Relaxed structures from a DFT study of the aqueous oxidation of the Si-Si bond of SiH(GeH3)2-SiH3 (a cluster model of SiGe) by H2O2; 3 further explicit waters

They can include metastable forms and fragments. Learned potentials proposed many of the starting structures.

The reactants' complex (2 Ge, 18 H, 5 O and 2 Si atoms, singlet), relaxed in B3LYP-D4 in a continuum of water:
27
pbc="F F F"
Ge -1.882 -1.925 0.112
Si -0.877 -0.182 -1.181
Ge 1.164 -0.985 -2.141
Si -2.335 0.526 -2.872
O 0.631 3.076 1.357
O 0.684 2.815 2.776
O 2.574 1.382 0.554
O 1.612 -0.95 1.719
O -0.495 0.393 2.93
H -2.968 -1.364 1.055
H -0.823 -2.647 0.971
H -2.54 -2.97 -0.813
H -0.571 0.964 -0.285
H 1.894 -1.933 -1.166
H 0.882 -1.765 -3.442
H 2.116 0.184 -2.475
H -3.618 1.024 -2.305
H -2.637 -0.613 -3.779
H -1.729 1.618 -3.68
H 1.361 2.494 1.004
H 0.19 1.952 2.858
H 2.273 0.512 0.904
H 2.61 1.269 -0.408
H 2.221 -1.369 2.348
H 1.372 -1.654 1.093
H -1.293 0.309 2.386
H 0.184 -0.161 2.479

The products' complex (2 Ge, 18 H, 5 O and 2 Si atoms, singlet), relaxed in B3LYP-D4 in a continuum of water:
27
pbc="F F F"
Ge 2.805 -0.111 1.636
Si 1.177 -1.533 0.616
Ge -0.775 -1.81 1.98
Si 0.009 -1.406 -2.254
O -1.527 2.18 -2.27
O 0.75 -0.882 -0.865
O 0.899 2.023 -0.937
O -2.634 0.89 -0.101
O -0.622 2.041 1.375
H 2.161 1.183 2.169
H 3.916 0.267 0.634
H 3.447 -0.857 2.824
H 1.776 -2.872 0.356
H -0.608 -3.028 2.914
H -1.039 -0.57 2.856
H -2.017 -2.046 1.093
H 0.532 -2.746 -2.614
H -1.456 -1.486 -2.043
H 0.317 -0.426 -3.318
H -1.587 1.654 -3.081
H 1.039 1.058 -0.95
H 0.1 2.146 -1.503
H 0.018 2.077 0.622
H -2.002 1.652 -1.581
H -2.528 -0.073 -0.096
H -0.212 1.447 2.022
H -1.939 1.228 0.517

An intermediate (2 Ge, 18 H, 5 O and 2 Si atoms, singlet), relaxed in B3LYP-D4 in a continuum of water:
27
pbc="F F F"
Ge -3.081 1.384 1.347
Si -0.909 0.493 0.9
Ge 0.392 0.682 2.9
Si -1.079 -1.801 0.375
O 0.267 -1.348 -1.128
O 0.609 -2.525 -1.915
O 2.481 1.434 -1.895
O 0.363 0.587 -2.885
O 2.629 -0.494 -0.323
H -3.019 2.878 1.741
H -3.762 0.627 2.508
H -4.009 1.271 0.115
H -0.26 1.377 -0.109
H -0.143 -0.262 3.999
H 1.869 0.294 2.644
H 0.39 2.115 3.479
H -2.084 -2.058 1.519
H -0.035 -2.753 0.85
H -1.952 -2.286 -0.736
H 0.215 -0.162 -2.218
H -0.233 -2.737 -2.357
H 1.576 1.149 -2.385
H 2.637 0.656 -1.186
H -0.374 1.206 -2.757
H 3.206 1.406 -2.544
H 1.727 -0.886 -0.553
H 2.581 -0.245 0.614
